Relaxed structures: Ge/Ge0.96875Sn0.03125 on Ge(110)

Each layer is strained to the substrate's lattice, and an alloy is one quasirandom cell.

A superlattice of the two layers (Ge126Sn2), relaxed in r2SCAN:
128
Lattice="7.9903 0 0 0 11.3 0 0 0 32.0912" pbc="T T T"
Ge 0 0.046 1.016
Ge 3.995 0.01 0.982
Ge 1.978 4.209 1.009
Ge 6.012 4.209 1.009
Ge 0 5.657 0.986
Ge 1.978 9.92 1.002
Ge 6.012 9.92 1.002
Ge 3.995 5.569 1.109
Ge 0 1.409 3.036
Ge 3.995 1.411 2.994
Ge 1.988 2.814 3.015
Ge 6.002 2.814 3.015
Ge 0 7.062 2.993
Ge 3.995 7.058 3.034
Ge 1.997 8.476 2.988
Ge 5.993 8.476 2.988
Ge 2 4.24 5.004
Ge 5.99 4.24 5.004
Ge 0 5.651 4.997
Ge 3.995 5.657 5.031
Ge 2.002 9.874 4.999
Ge 5.989 9.874 4.999
Ge 0 11.278 5.013
Ge 3.995 11.294 4.994
Ge 0 1.404 7.002
Ge 3.995 1.407 6.995
Ge 1.997 2.82 6.998
Ge 5.994 2.82 6.998
Ge 0 7.057 7
Ge 3.995 7.058 7.025
Ge 1.999 8.469 7.003
Ge 5.991 8.469 7.004
Ge 1.997 4.228 9
Ge 5.994 4.228 9
Ge 0 5.643 8.999
Ge 3.995 5.639 9.01
Ge 1.997 9.883 9
Ge 5.993 9.883 9
Ge 0 11.296 9.002
Ge 3.995 11.296 8.997
Ge 0 1.405 10.999
Ge 3.995 1.406 10.998
Ge 1.997 2.817 10.999
Ge 5.994 2.817 10.999
Ge 0 7.056 10.999
Ge 3.995 7.055 10.999
Ge 1.998 8.469 10.999
Ge 5.992 8.469 10.999
Ge 1.997 4.228 12.997
Ge 5.993 4.228 12.997
Ge 0 5.643 12.999
Ge 3.995 5.64 12.988
Ge 1.997 9.883 12.998
Ge 5.993 9.883 12.998
Ge 0 11.295 12.997
Ge 3.995 11.296 13
Ge 0 1.404 14.996
Ge 3.995 1.407 15.002
Ge 1.997 2.82 15
Ge 5.994 2.82 15
Ge 0 7.058 14.997
Ge 3.995 7.057 14.974
Ge 1.999 8.469 14.995
Ge 5.991 8.469 14.995
Ge 2 4.24 16.994
Ge 5.99 4.24 16.994
Ge 0 5.651 17.001
Ge 3.995 5.657 16.967
Ge 2.002 9.875 16.999
Ge 5.989 9.875 16.999
Ge 0 11.279 16.985
Ge 3.995 11.295 17.004
Ge 0 1.408 18.963
Ge 3.995 1.412 19.003
Ge 1.988 2.814 18.983
Ge 6.003 2.814 18.983
Ge 0 7.062 19.005
Ge 3.995 7.059 18.964
Ge 1.997 8.476 19.01
Ge 5.993 8.476 19.01
Ge 3.995 5.569 20.888
Ge 0 0.045 20.982
Ge 3.995 0.01 21.015
Ge 1.978 4.209 20.989
Ge 6.012 4.209 20.989
Ge 0 5.657 21.012
Ge 1.978 9.92 20.996
Ge 6.012 9.92 20.996
Ge 0 1.42 23.018
Ge 3.995 1.416 23.024
Ge 1.999 2.834 23.022
Ge 5.992 2.834 23.022
Ge 0 7.074 23.021
Sn 3.995 7.058 22.994
Ge 1.913 8.561 23.019
Ge 6.077 8.561 23.019
Ge 0 0.03 25.045
Ge 3.995 0.01 25.034
Ge 1.982 4.22 25.048
Ge 6.009 4.22 25.048
Ge 0 5.664 25.034
Ge 1.983 9.913 25.047
Ge 6.008 9.913 25.047
Ge 3.995 5.586 25.11
Ge 0 1.414 27.044
Ge 3.995 1.416 27.044
Ge 1.981 2.811 27.044
Ge 6.009 2.811 27.044
Ge 0 7.067 27.044
Ge 3.995 7.059 27.045
Ge 1.996 8.482 27.044
Ge 5.994 8.482 27.044
Ge 0 0.031 29.043
Ge 1.981 4.22 29.04
Ge 6.009 4.22 29.04
Ge 3.995 5.585 28.98
Ge 1.982 9.912 29.042
Ge 6.008 9.912 29.042
Ge 3.995 0.009 29.055
Ge 0 5.664 29.054
Ge 0 1.42 31.071
Ge 3.995 1.416 31.064
Ge 1.998 2.834 31.067
Ge 5.992 2.834 31.067
Ge 0 7.073 31.068
Sn 3.995 7.059 31.095
Ge 1.912 8.561 31.071
Ge 6.078 8.561 31.071
